Relaxed structures: amorphous SiO2/HfO2 with an oxide layer of 75% Tb and 25% Te

Each slab has the added oxide between SiO2 below and HfO2 above. Learned potentials melted, quenched and relaxed it. DFT then relaxed only its middle, for up to 12 steps.

A slab (Hf24O109Si24Tb6Te2), relaxed in r2SCAN:
165
Lattice="10.5 0 0 0 10.5 0 0 0 30" pbc="T T F"
O 3.506 0.895 5.403
O 6.03 0.002 5.53
O 8.492 1.073 5.631
O 0.724 1.404 5.553
O 3.828 8.836 5.842
Si 4.524 10.298 6.066
Si 2.151 1.126 6.286
Si 9.848 1.529 6.411
O 1.508 7.546 6.404
Si 7.138 0.727 6.476
O 4.62 3.964 6.515
O 7.426 4.479 6.46
O 1.972 4.996 6.612
O 9.909 5.659 6.694
O 9.697 3.078 6.817
Si 2.565 8.672 6.886
O 6.497 2.115 7.047
O 1.912 10.171 7.008
Si 6.124 3.7 7.118
Si 0.924 6.165 7.078
O 2.488 2.455 7.182
Si 3.104 3.962 7.183
Si 8.919 4.444 7.165
O 4.598 0.019 7.704
O 9.974 0.565 7.724
O 7.571 10.186 7.66
O 3.237 8.404 8.361
Si 8.942 10.105 8.542
O 3.309 4.565 8.648
O 0.801 6.593 8.647
O 6.092 4.233 8.662
O 8.658 4.427 8.784
O 9.435 8.549 8.776
Si 4.135 9.627 8.989
Si 0.043 7.689 9.562
O 3.072 0.066 9.788
Si 7.336 4.329 9.763
O 5.27 9.087 9.976
O 9.069 0.118 10.076
O 1.182 8.723 10.062
Si 3.024 4.965 10.186
O 3.294 6.534 10.618
O 7.079 5.607 10.746
O 7.566 3.051 10.796
Si 2.16 9.748 10.842
O 4.016 3.902 10.852
O 9.793 7.041 10.854
O 1.685 4.976 11.217
Si 9.935 0.11 11.465
O 1.084 0.255 11.524
Si 4.957 8.801 11.559
O 3.336 9.097 11.816
O 5.42 7.308 11.896
O 4.938 1.892 11.97
Si 2.342 6.35 12.002
O 9.401 1.478 12.079
Si 8.146 2.461 12.213
Si 6.33 5.993 12.158
Si 4.554 3.449 12.274
Si 10.155 7.675 12.319
O 9.662 9.235 12.305
O 1.259 7.496 12.388
O 5.823 9.886 12.391
O 5.686 4.573 12.67
Si 5.668 0.878 13.023
O 7.123 1.613 13.142
O 8.727 3.696 13.132
O 3.165 6.094 13.316
O 7.155 6.48 13.441
O 3.587 3.397 13.547
O 0.836 2.325 13.631
O 9.6 6.901 13.608
Te 10.483 3.912 13.911
O 4.85 0.813 14.382
Tb 2.758 1.559 14.451
Si 8.263 6.798 14.566
Tb 3.58 5.011 15.12
O 8.143 8.075 15.527
O 9.99 3.475 15.684
O 8.358 5.63 15.681
O 9.567 10.459 15.778
O 2.712 3.083 16.008
Te 7.718 10.405 15.997
O 2.865 0.304 16.304
O 5.466 4.987 16.26
O 1.752 5.493 16.293
O 1.943 8.274 16.362
O 7.542 1.683 16.539
Tb 7.328 3.827 16.608
O 5.049 7.718 16.639
Hf 3.719 9.108 16.969
Hf 0.918 3.817 17.122
Tb 0.659 10.119 17.113
O 1.118 1.751 17.594
Tb 8.525 7.119 17.56
Tb 3.677 1.941 17.794
Hf 1.573 6.875 17.823
O 7.719 9.611 17.767
Hf 5.357 6.198 17.877
O 10.387 5.623 17.959
O 5.633 3.032 18.138
O 10.4 8.251 18.234
O 3.417 6.047 18.317
O 7.297 5.27 18.364
O 4.707 10.266 18.402
O 2.676 8.639 18.637
O 2.444 3.644 18.65
O 10.085 3.367 18.812
O 6.633 7.568 18.989
O 10.361 0.19 19.334
Hf 0.82 1.942 19.549
Hf 6.526 9.727 19.537
O 2.681 1.121 19.7
O 6.821 1.138 19.883
Hf 6.364 2.987 19.932
O 1.457 6.107 19.945
Hf 10.222 5.018 20.035
O 5.202 5.598 19.979
Hf 3.14 4.877 20.084
O 9.043 6.724 20.087
Hf 10.038 8.883 20.123
Hf 3.174 9.787 20.199
Hf 7.09 6.087 20.432
O 8.071 4.144 20.629
O 4.937 9.049 20.737
O 8.148 9.116 20.704
O 4.593 3.332 20.75
O 1.225 3.642 20.803
O 1.399 8.95 20.814
O 3.048 5.056 22.369
O 6.552 5.054 22.365
O 10.063 5.055 22.369
O 3.056 10.304 22.377
O 6.56 10.305 22.379
O 10.061 10.306 22.373
O 3.059 2.528 22.57
O 6.564 2.529 22.567
O 10.062 2.528 22.572
O 3.055 7.779 22.57
O 6.557 7.779 22.562
O 10.056 7.78 22.565
Hf 1.31 3.646 22.858
Hf 4.809 3.645 22.851
Hf 8.313 3.643 22.854
Hf 1.306 8.896 22.858
Hf 4.807 8.896 22.861
Hf 8.308 8.896 22.857
Hf 6.555 6.309 23.95
Hf 3.061 1.059 23.961
Hf 6.562 1.062 23.961
Hf 10.062 1.057 23.961
Hf 3.053 6.307 23.955
Hf 10.056 6.31 23.954
O 1.306 5.016 24.331
O 4.803 5.016 24.32
O 8.306 5.018 24.321
O 1.308 10.265 24.333
O 4.81 10.266 24.334
O 8.315 10.266 24.331
O 1.312 2.208 24.388
O 4.813 2.208 24.38
O 8.311 2.209 24.387
O 1.302 7.459 24.384
O 4.808 7.456 24.383
O 8.303 7.458 24.381

A slab (Hf24O109Si24Tb6Te2), relaxed in r2SCAN:
165
Lattice="10.5 0 0 0 10.5 0 0 0 30" pbc="T T F"
O 4.682 3.587 5.473
O 3.889 1.062 5.557
O 7.399 4.626 5.585
O 5.248 6.187 5.55
O 4.439 8.883 5.647
O 2.062 2.992 5.91
O 0.279 1.008 5.989
Si 5.783 4.693 5.968
Si 3.622 2.554 6.196
O 9.86 3.636 6.161
O 8.658 9.953 6.246
O 9.553 6.292 6.319
Si 5.192 7.603 6.345
Si 4.602 10.347 6.354
O 6.201 0.14 6.522
Si 0.587 2.57 6.481
Si 8.778 4.847 6.485
O 6.732 8.081 6.622
O 0.325 8.695 6.756
Si 10.162 10.208 6.787
Si 7.301 9.563 7.024
Si 10.303 7.266 7.41
O 5.727 4.439 7.561
O 4.367 7.405 7.715
O 3.867 2.398 7.815
O 4.069 10.345 7.899
O 8.222 4.952 8.032
O 1.017 6.368 8.026
O 0.714 2.523 8.097
O 10.142 0.188 8.341
O 7.586 9.566 8.627
Si 6.739 4.906 8.718
O 9.318 7.638 8.654
Si 4.22 1.172 8.841
Si 10.347 1.604 9.108
Si 4.479 6.776 9.188
O 3.24 5.72 9.339
O 5.98 6.191 9.329
O 8.946 2.35 9.417
O 5.69 1.347 9.54
Si 1.637 5.963 9.473
Si 8.5 8.646 9.614
O 6.862 3.903 9.946
O 3.209 0.993 10.092
O 0.956 4.659 10.196
O 4.293 7.878 10.345
O 0.606 1.396 10.489
O 1.339 7.222 10.464
Si 8.143 3.165 10.566
O 9.485 9.474 10.624
O 7.531 7.866 10.669
Si 6.151 1.182 11.109
O 9.072 4.286 11.284
O 6.512 10.142 11.366
O 7.444 2.063 11.532
Si 0.16 4.474 11.623
Si 3.476 0.758 11.687
Si 4.114 8.184 11.922
Si 6.961 8.71 11.944
O 4.859 1.537 12.036
O 3.638 9.705 12.048
Si 0.708 1.553 12.085
Si 1.315 7.187 12.09
Si 9.711 9.455 12.242
O 2.223 1.265 12.548
O 0.475 3.113 12.451
O 0.579 5.78 12.506
O 2.889 7.293 12.562
O 5.622 8.012 12.583
O 0.408 8.419 12.627
O 10.175 0.452 12.714
O 8.275 8.981 12.905
Te 0.901 1.717 15.985
O 1.883 3.289 16.043
O 9.785 5.492 16.225
Te 9.681 7.351 16.329
O 1.976 0.269 16.411
O 4.853 4.753 16.549
O 4.836 8.971 16.472
Tb 5.56 6.913 16.975
O 7.993 7.589 17.125
Tb 5.635 0.285 17.417
Tb 2.799 8.999 17.546
O 0.011 2.057 17.607
Tb 2.891 4.494 17.606
O 0.559 7.561 17.602
O 4.229 2.297 17.731
O 7.28 2.286 17.658
Tb 9.037 3.993 17.698
O 3.5 6.78 17.7
Hf 5.801 3.66 17.923
O 7.193 5.13 17.977
O 4.128 10.287 18.786
O 5.612 7.6 19.128
O 6.617 10.381 19.28
O 2.097 2.972 19.369
O 4.88 4.869 19.367
O 9.545 5.465 19.401
O 1.912 0.379 19.583
O 9.162 2.932 19.608
O 2.104 5.564 19.556
Tb 7.651 6.875 19.567
O 2.247 8.15 19.577
O 9.376 8.148 19.61
O 9.285 0.402 19.683
Hf 3.661 1.636 19.674
O 5.671 2.449 19.793
Hf 7.582 1.597 19.928
Hf 0.376 1.676 19.912
Hf 3.888 6.821 19.863
Hf 0.498 7.011 19.891
Hf 5.773 9.521 20.997
Hf 2.128 4.258 21.142
Hf 9.218 9.482 21.132
Hf 2.264 9.557 21.135
Hf 5.564 4.048 21.208
Hf 9.152 4.33 21.157
O 4.077 8.371 21.229
O 7.392 8.418 21.24
O 3.775 3.059 21.33
O 3.976 0.424 21.446
O 0.429 3.143 21.357
O 7.443 3.121 21.374
O 7.42 5.602 21.412
O 0.541 8.416 21.409
O 7.409 0.444 21.609
O 0.451 0.455 21.608
O 3.927 5.642 21.581
O 0.415 5.717 21.575
O 2.182 4.541 23.232
O 5.681 4.541 23.231
O 9.176 4.543 23.234
O 2.192 9.792 23.228
O 5.693 9.791 23.233
O 9.187 9.793 23.229
O 2.184 1.821 23.422
O 5.685 1.819 23.429
O 9.184 1.823 23.425
O 2.186 7.07 23.426
O 5.688 7.07 23.428
O 9.187 7.071 23.427
Hf 0.434 0.708 23.707
Hf 3.935 0.707 23.712
Hf 7.435 0.706 23.715
Hf 0.434 5.957 23.714
Hf 3.935 5.957 23.712
Hf 7.435 5.956 23.716
Hf 2.182 3.292 24.815
Hf 5.682 3.294 24.817
Hf 9.182 3.293 24.819
Hf 2.188 8.545 24.814
Hf 5.69 8.544 24.818
Hf 9.188 8.544 24.815
O 0.434 2.146 25.239
O 3.929 2.149 25.237
O 7.433 2.146 25.243
O 0.427 4.588 25.188
O 3.93 4.592 25.189
O 7.425 4.589 25.192
O 0.439 7.398 25.242
O 3.937 7.4 25.237
O 7.439 7.396 25.243
O 0.438 9.84 25.181
O 3.94 9.843 25.189
O 7.441 9.84 25.191

A slab (Hf24O109Si24Tb6Te2), relaxed in r2SCAN:
165
Lattice="10.5 0 0 0 10.5 0 0 0 30" pbc="T T F"
O 6.951 3.549 5.481
O 6.337 0.711 5.55
O 8.089 6.135 5.806
O 4.456 2.57 5.851
O 9.718 8.455 5.863
Si 6.037 2.273 5.992
O 7.079 8.586 6.033
O 1.895 8.942 6.015
O 0.237 0.528 6.157
Si 8.378 7.651 6.398
O 2.039 2.406 6.488
Si 7.242 4.876 6.453
O 3.613 6.975 6.542
Si 0.393 9.435 6.457
O 4.548 9.423 6.522
Si 6.135 9.835 6.472
O 5.799 5.492 6.846
Si 3.227 8.515 6.87
O 9.952 2.892 6.979
Si 0.662 1.818 7.064
Si 3.451 2.865 7.107
O 3.433 4.455 7.389
Si 4.321 5.8 7.413
O 6.229 2.314 7.59
O 8.01 4.345 7.798
O 8.595 7.397 7.986
O 6.647 10.227 7.969
O 0.296 9.447 8.07
Si 8.977 3.139 8.261
O 2.76 8.645 8.444
O 3.767 2.085 8.524
Si 6.831 1.205 8.59
O 0.946 1.65 8.674
O 8.358 1.677 8.692
O 4.397 6.359 8.909
Si 1.286 8.733 9.131
O 0.512 7.299 9.308
Si 9.375 7.264 9.436
O 9.912 3.612 9.486
O 5.948 1.379 9.928
O 8.697 5.831 9.897
Si 4.404 1.893 10.004
Si 0.561 2.557 9.98
Si 4.491 6.42 10.506
O 1.79 3.414 10.57
O 1.379 9.389 10.571
O 9.119 8.233 10.715
O 4.392 3.309 10.789
O 3.537 0.887 10.923
O 5.948 5.695 10.878
O 10.327 1.681 11.08
O 3.24 5.588 11.082
O 4.362 7.858 11.188
Te 7.681 5.097 11.273
Si 3.05 4.031 11.375
O 6.774 8.326 11.456
Si 8.217 8.049 12.092
Si 1.247 9.199 12.177
Si 5.414 8.452 12.329
Si 3.793 0.293 12.429
O 8.22 6.377 12.492
O 5.194 10.051 12.477
Si 10.359 1.343 12.661
O 0.952 7.69 12.678
O 0.116 10.223 12.707
O 2.631 9.76 12.793
O 2.957 3.887 12.981
O 1.202 2.057 13.216
O 3.803 1.494 13.539
O 9.079 1.59 13.53
O 8.46 8.748 13.453
O 5.433 7.674 13.704
Si 2.568 2.558 13.847
Si 1.143 7.333 14.303
O 2.805 7.437 14.455
Tb 9.225 10.254 14.833
O 0.662 5.92 14.883
Te 4.261 6.297 14.947
O 0.401 8.549 15.054
O 2.628 2.669 15.433
O 5.952 0.137 15.659
O 0.494 0.619 15.827
O 3.216 5.148 16.095
Tb 4.615 1.558 16.172
O 4.93 7.272 16.401
Hf 1.303 5.441 16.78
Tb 6.456 8.96 16.762
Hf 1.261 1.963 16.936
O 0.247 3.644 16.865
Tb 1.293 9.256 16.95
O 8.514 10.032 16.866
O 3.015 0.373 16.988
O 1.941 7.251 17.162
O 10.411 1.458 18.432
O 4.925 1.975 18.419
O 10.398 5.729 18.464
O 5.058 9.184 18.466
Tb 9.089 3.656 18.631
O 2.388 5.038 18.641
Tb 3.761 7.068 18.577
O 10.272 8.783 18.627
O 7.761 1.771 18.664
O 5.016 5.158 18.697
O 7.783 5.535 18.715
O 2.379 2.063 18.772
O 7.639 8.682 18.786
Hf 8.916 0.043 18.853
O 2.46 9.097 18.899
Hf 3.721 0.201 19.064
Hf 3.834 3.629 19.231
Hf 9.021 7.119 19.202
O 0.041 3.599 20.229
Hf 6.393 5.369 20.228
Hf 1.011 1.801 20.326
Hf 6.493 1.9 20.25
Hf 1.15 5.387 20.264
O 5.282 7.17 20.295
Hf 1.078 8.823 20.341
Hf 6.274 8.895 20.299
O 10.423 0.06 20.478
O 5.214 0.229 20.461
O 5.25 3.53 20.614
O 2.448 7.056 20.62
O 10.419 7.101 20.64
O 7.75 0.086 20.652
O 2.501 0.265 20.743
O 7.754 3.619 20.652
O 2.528 3.681 20.8
O 7.755 7.103 20.794
O 1.355 1.878 22.39
O 6.604 1.879 22.397
O 1.355 5.379 22.391
O 6.604 5.378 22.397
O 1.356 8.878 22.392
O 6.605 8.877 22.396
O 3.882 1.873 22.592
O 9.13 1.874 22.592
O 3.883 5.374 22.59
O 9.131 5.374 22.591
O 3.884 8.874 22.588
O 9.133 8.873 22.592
Hf 2.771 0.123 22.876
Hf 8.02 0.122 22.881
Hf 2.77 3.623 22.875
Hf 8.019 3.624 22.881
Hf 2.77 7.123 22.874
Hf 8.019 7.123 22.881
Hf 0.108 1.873 23.976
Hf 5.355 1.872 23.981
Hf 0.107 5.373 23.977
Hf 5.354 5.373 23.981
Hf 0.108 8.872 23.978
Hf 5.355 8.872 23.98
O 1.402 0.127 24.348
O 1.402 3.625 24.347
O 1.403 7.126 24.349
O 4.21 0.123 24.403
O 6.651 0.125 24.353
O 9.462 0.123 24.404
O 4.21 3.624 24.403
O 6.651 3.625 24.355
O 9.462 3.624 24.403
O 4.209 7.123 24.402
O 6.651 7.126 24.355
O 9.462 7.122 24.405

A slab (Hf24O109Si24Tb6Te2), relaxed in r2SCAN:
165
Lattice="10.5 0 0 0 10.5 0 0 0 29" pbc="T T F"
O 7.549 8.555 5.079
O 10.416 8.448 5.215
O 9.002 6.321 5.26
O 5.518 10.246 5.423
O 6.22 2.295 5.61
Si 8.935 7.883 5.62
O 3.552 1.296 5.72
O 8.865 1.651 5.803
O 2.268 9.375 5.832
O 0.997 1.225 5.949
O 2.024 6.709 5.872
O 0.493 4.634 6.019
Si 5.123 1.172 6.101
O 8.237 4.099 6.07
Si 1.264 8.144 6.119
Si 6.49 9.203 6.158
Si 7.66 2.62 6.322
Si 9.44 5.14 6.288
Si 2.34 0.419 6.354
Si 1.809 5.321 6.739
Si 10.136 1.412 6.774
O 3.163 4.462 7.041
O 5.609 8.139 7.013
O 8.773 8.165 7.228
O 7.305 10.165 7.206
O 9.89 0.076 7.652
O 5.156 1.197 7.738
O 0.75 8.021 7.668
O 10.246 2.674 7.802
O 9.471 5.821 7.766
O 7.465 2.416 7.926
Si 8.641 9.618 7.93
O 2.434 0.303 7.964
O 1.423 5.681 8.292
O 5.323 3.706 8.438
Si 4.047 4.688 8.433
O 4.529 6.225 8.444
Si 0.167 6.698 8.464
Si 5.025 7.752 8.489
Si 6.013 2.256 8.635
O 3.753 8.69 8.905
Si 3.083 10.104 9.264
Si 10.181 2.626 9.478
O 8.513 9.114 9.491
O 3.153 4.381 9.741
O 6.046 7.977 9.689
O 9.636 4.109 9.927
O 10.226 7.198 9.929
O 1.104 2.088 10.147
O 4.18 0.435 10.167
O 6.156 2.068 10.19
O 9.131 1.674 10.289
O 7.923 6.231 10.257
O 1.824 9.979 10.283
Si 8.722 7.732 10.372
Si 8.507 4.826 10.855
Si 1.448 0.802 11.154
Si 3.334 4.882 11.278
Si 5.907 3.048 11.465
O 7.318 3.882 11.481
O 3.484 6.455 11.504
O 4.802 4.212 11.632
Tb 5.094 7.791 11.565
Si 4.301 0.678 11.802
Si 9.355 1.442 11.918
O 8.534 8.114 11.948
O 0.15 0.435 12.035
O 2.737 1.076 12.145
O 2.055 4.378 12.155
O 9.296 5.308 12.2
O 5.27 1.869 12.426
O 4.958 9.839 12.44
O 8.028 0.861 12.527
O 9.911 2.773 12.71
Hf 0.434 4.364 13.201
O 6.386 7.389 13.292
Hf 8.447 6.688 13.536
Tb 7.162 9.774 13.558
O 10.312 6.082 14.235
O 8.442 8.274 14.797
O 1.262 3.857 15.03
O 7.478 5.695 15.034
O 4.241 5.226 15.163
Tb 5.703 6.961 15.336
O 5.423 9.293 15.287
O 8.013 0.201 15.471
O 3.089 0.53 15.716
O 1.277 8.689 15.711
Te 4.923 0.402 16.145
Tb 0.744 6.654 16.106
O 10.465 1.805 16.237
Si 0.583 3.329 16.395
Hf 1.292 10.437 16.407
Hf 8.298 8.83 16.687
O 10.066 4.492 16.855
Te 3.85 4.718 16.906
Hf 8.534 1.317 17.026
Tb 7.972 5.047 17.06
O 7.566 2.947 17.179
O 9.483 7.222 17.272
O 6.801 7.599 17.305
O 5.459 5.61 17.437
O 9.916 10.021 17.367
O 4.661 3.117 17.52
O 1.634 3.136 17.635
O 7.173 10.302 17.72
O 4.579 10.227 17.832
O 1.271 6.612 18.274
O 1.758 10.274 18.33
Hf 6.045 6.822 19.111
O 4.018 7.426 19.079
O 8.873 1.005 19.197
O 8.069 6.062 19.161
Hf 9.82 6.942 19.324
Hf 10.482 10.22 19.405
O 8.894 8.798 19.515
Hf 1.696 3.196 19.6
Hf 4.961 3.175 19.584
O 3.268 4.592 19.551
Tb 3.566 10.264 19.645
O 3.335 1.967 19.746
Hf 7.318 10.305 19.659
Hf 2.474 6.495 19.779
O 6.01 1.406 20.076
O 5.853 4.942 20.085
O 0.929 8.357 20.148
O 6.169 8.624 20.106
O 0.787 1.465 20.16
O 0.769 5.03 20.161
O 4.601 3.233 21.767
O 9.853 3.237 21.757
O 4.603 6.73 21.766
O 9.854 6.729 21.756
O 4.606 10.23 21.764
O 9.857 10.229 21.756
O 1.881 3.225 21.958
O 7.128 3.229 21.961
O 1.881 6.725 21.96
O 7.13 6.728 21.962
O 1.884 10.226 21.955
O 7.131 10.228 21.957
Hf 0.771 1.474 22.24
Hf 6.018 1.477 22.25
Hf 0.768 4.975 22.243
Hf 0.771 8.474 22.241
Hf 6.019 8.479 22.25
Hf 6.016 4.979 22.252
Hf 8.606 3.228 23.344
Hf 8.607 6.726 23.345
Hf 3.353 10.224 23.348
Hf 8.607 10.226 23.342
Hf 3.352 3.224 23.351
Hf 3.353 6.724 23.351
O 4.649 1.478 23.722
O 9.901 1.48 23.71
O 4.647 4.979 23.725
O 9.899 4.98 23.717
O 4.649 8.477 23.721
O 9.901 8.477 23.712
O 2.207 1.473 23.772
O 7.462 1.477 23.771
O 2.206 4.973 23.773
O 7.459 4.978 23.775
O 2.207 8.476 23.772
O 7.461 8.479 23.773

A slab (Hf24O109Si24Tb6Te2), relaxed in r2SCAN:
165
Lattice="10.5 0 0 0 10.5 0 0 0 29" pbc="T T F"
O 5.884 4.93 5.01
O 6.747 2.186 5.097
O 7.482 9.965 5.163
O 4.007 6.961 5.295
O 6.456 7.503 5.308
O 4.28 2.982 5.459
O 2.08 8.963 5.503
O 2.395 1.121 5.579
O 1.597 6.34 5.632
Si 5.82 3.424 5.666
O 1.711 3.65 5.663
Si 5.43 6.338 5.738
Si 7.099 0.85 5.963
Si 2.645 7.499 5.984
O 8.898 7.745 6.021
Si 7.484 8.54 5.974
Si 2.865 2.581 6.099
O 9.919 5.189 6.082
Si 1.023 4.974 6.274
Si 1.762 10.338 6.333
O 0.201 0.15 6.663
O 5.765 0.5 6.863
Si 9.241 6.435 6.911
O 8.332 1.097 6.983
O 6.34 3.605 7.207
O 5.428 6.012 7.353
O 7.07 8.876 7.523
O 7.943 5.783 7.603
O 2.886 7.628 7.589
O 3.097 2.569 7.699
Si 9.657 0.679 7.793
O 2.472 10.2 7.777
O 1.308 4.886 7.876
Si 6.574 5.019 7.99
O 10.321 6.966 8.033
Si 6.027 9.979 8.113
Si 3.154 8.936 8.511
O 10.076 2.051 8.588
O 4.735 9.194 8.641
O 9.31 10.076 8.923
Si 0.564 5.846 8.961
Si 3.266 2.564 9.289
O 6.564 0.237 9.42
O 6.524 4.82 9.586
O 4.087 1.234 9.798
O 4.181 3.798 9.803
O 9.968 5.194 9.94
O 1.687 6.509 9.892
O 1.821 2.69 9.966
O 2.66 8.862 10.043
Si 0.31 2.127 10.08
Si 5.564 0.984 10.444
Si 5.618 3.885 10.549
O 0.053 8.494 10.509
Si 9.806 9.934 10.478
O 0.429 0.613 10.639
Si 1.518 7.907 10.673
O 6.245 2.403 10.754
O 10.037 3.015 11.191
Si 9.814 4.616 11.473
O 8.792 9.997 11.693
O 5.408 0.077 11.797
O 5.497 4.441 12.046
Te 5.104 8.709 12.14
O 8.439 4.944 12.199
O 1.794 7.648 12.229
O 3.109 5.387 12.278
O 0.518 5.241 12.405
Si 1.791 6.129 12.848
O 6.77 8.247 12.851
Si 4.321 4.75 13.155
Tb 7.394 6.139 13.669
O 4.125 9.024 13.671
Tb 8.675 9.412 13.753
O 5.087 5.954 13.931
O 3.794 3.577 14.104
O 9.134 7.331 14.156
O 1.944 6.404 14.432
O 5.69 0.713 14.677
Te 6.978 2.021 14.903
O 8.544 0.875 14.973
Tb 3.45 0.6 15.098
O 1.381 1.718 15.212
O 0.021 9.575 15.185
Tb 4.12 7.356 15.37
O 6.354 7.584 15.559
Tb 0.227 7.325 15.679
Tb 2.262 3.864 15.793
Hf 10.434 0.804 16.171
O 0.272 5.111 16.244
O 7.906 5.599 16.223
O 3.141 9.21 16.289
O 3.397 5.717 16.592
Si 7.401 7.092 16.644
O 3.533 2.019 16.658
O 6.856 2.297 16.692
O 8.696 8.082 16.846
O 9.643 2.618 17.132
Hf 9.276 4.638 17.436
O 9.319 0.075 17.864
O 1.375 0.388 17.911
O 1.364 7.415 17.964
O 2.202 3.832 18.113
O 6.782 7.337 18.154
Hf 2.622 9.096 18.24
O 6.835 0.195 18.355
Hf 8.171 1.838 18.41
Hf 2.849 5.706 18.506
Hf 2.876 1.977 18.552
O 7.642 3.823 18.576
Hf 8.073 9.087 18.557
O 9.62 5.984 18.831
O 3.933 7.651 18.834
O 3.867 10.498 18.95
O 4.632 5.246 19.324
O 4.618 2.369 19.459
Hf 0.254 0.342 19.791
Hf 5.545 0.468 19.849
Hf 6.052 3.851 19.81
Hf 5.618 7.091 19.818
Hf 0.317 7.221 19.796
O 9.439 1.726 19.902
O 9.505 8.897 19.868
O 1.594 9.031 20.129
O 1.73 1.691 20.222
O 1.736 5.84 20.219
O 6.572 8.978 20.194
O 6.901 1.976 20.275
O 6.889 5.624 20.364
O 0.425 0.276 21.919
O 5.676 0.273 21.921
O 0.421 3.763 21.929
O 5.672 3.763 21.923
O 0.423 7.262 21.918
O 5.674 7.263 21.916
O 2.949 0.266 22.11
O 8.2 0.269 22.117
O 2.946 3.762 22.123
O 8.197 3.766 22.126
O 2.946 7.26 22.107
O 8.197 7.267 22.114
Hf 1.83 2.013 22.409
Hf 7.081 2.017 22.411
Hf 1.829 5.51 22.408
Hf 7.082 5.515 22.405
Hf 1.834 9.014 22.396
Hf 7.084 9.018 22.404
Hf 4.415 0.263 23.5
Hf 9.669 0.267 23.503
Hf 4.417 3.761 23.506
Hf 9.665 3.765 23.512
Hf 4.414 7.26 23.495
Hf 9.666 7.266 23.501
O 0.457 2.013 23.882
O 3.266 2.009 23.935
O 5.705 2.015 23.88
O 8.518 2.016 23.939
O 0.456 5.518 23.879
O 3.267 5.516 23.931
O 5.705 5.514 23.872
O 8.516 5.521 23.933
O 0.457 9.018 23.863
O 3.267 9.011 23.921
O 5.705 9.014 23.867
O 8.518 9.017 23.932
